Relaxed point defects in TiW2Ga2B4 (Immm)

Each is one defect in a periodic cell, named by the atoms that it adds and removes. Nearby atoms may have rearranged, and its site needn't be the most stable one. Unless it was free, the lattice is the bulk crystal's, which may come from another functional.

One Ga vacancy (B36Ga17Ti9W18), relaxed in r2SCAN:
80
Lattice="0 0 9.2932 -4.7827 9.6076 -4.6466 -19.1309 19.2153 0" pbc="T T T"
B -6.394 10.466 -3.098
W -7.969 12.162 -3.098
Ga -11.191 15.113 -3.098
Ti -15.938 19.231 -3.098
B -17.538 21 -3.098
B -9.565 11.393 -1.55
Ga -9.565 13.748 -1.573
W -12.756 16.676 -1.563
B -14.348 18.344 -1.558
Ga -3.152 5.453 -1.518
Ti -4.783 9.59 -1.548
B -17.535 20.103 -1.547
W -19.131 21.773 -1.537
B -22.313 27.039 -1.545
B -1.597 1.771 0.001
W -4.783 7.044 0.003
B -6.381 8.726 0
B -9.565 10.514 0.003
B -6.378 10.496 -0.002
W -11.173 12.194 -0.016
W -7.958 12.194 -0.016
Ga -14.348 15.118 -0.046
Ga -11.196 15.06 -0.031
B -14.348 17.455 -0.007
Ti -15.939 19.215 -0.002
B -17.534 20.986 0.001
Ga -20.564 23.428 0.16
Ga -3.157 5.505 1.549
B -6.375 7.847 1.549
Ti -7.975 9.624 1.549
B -9.565 11.41 1.549
Ga -12.787 13.745 1.549
Ga -9.565 13.759 1.549
W -15.935 16.646 1.549
W -12.761 16.646 1.549
B -17.532 18.314 1.549
B -14.348 18.336 1.549
B -17.52 20.074 1.549
W -19.131 21.682 1.549
B -22.322 27.062 1.549
Ga -20.564 23.428 2.937
B -1.597 1.771 3.096
W -4.783 7.044 3.094
B -6.381 8.726 3.098
B -9.565 10.514 3.095
B -6.378 10.496 3.1
W -11.173 12.194 3.113
W -7.958 12.194 3.113
Ga -14.348 15.118 3.144
Ga -11.196 15.06 3.129
B -14.348 17.455 3.105
Ti -15.939 19.215 3.1
B -17.534 20.986 3.096
Ga -3.152 5.453 4.615
B -6.383 7.824 4.643
Ti -7.975 9.607 4.645
Ti -4.783 9.59 4.646
B -9.565 11.393 4.648
B -17.532 18.334 4.646
B -17.535 20.103 4.645
W -19.131 21.773 4.635
B -22.313 27.039 4.643
Ga -9.565 13.748 4.671
W -15.941 16.676 4.66
W -12.756 16.676 4.66
B -14.348 18.344 4.656
Ga -12.915 13.82 4.807
B -1.593 1.785 6.195
W -4.783 7.024 6.195
B -6.382 8.707 6.195
B -9.565 10.499 6.195
W -11.162 12.162 6.195
B -14.348 17.389 6.195
Ti -19.131 19.234 6.195
Ga -20.692 23.352 6.195
Ga -12.915 13.82 7.584
B -6.383 7.824 7.748
Ti -7.975 9.607 7.746
W -15.941 16.676 7.73
B -17.532 18.334 7.745
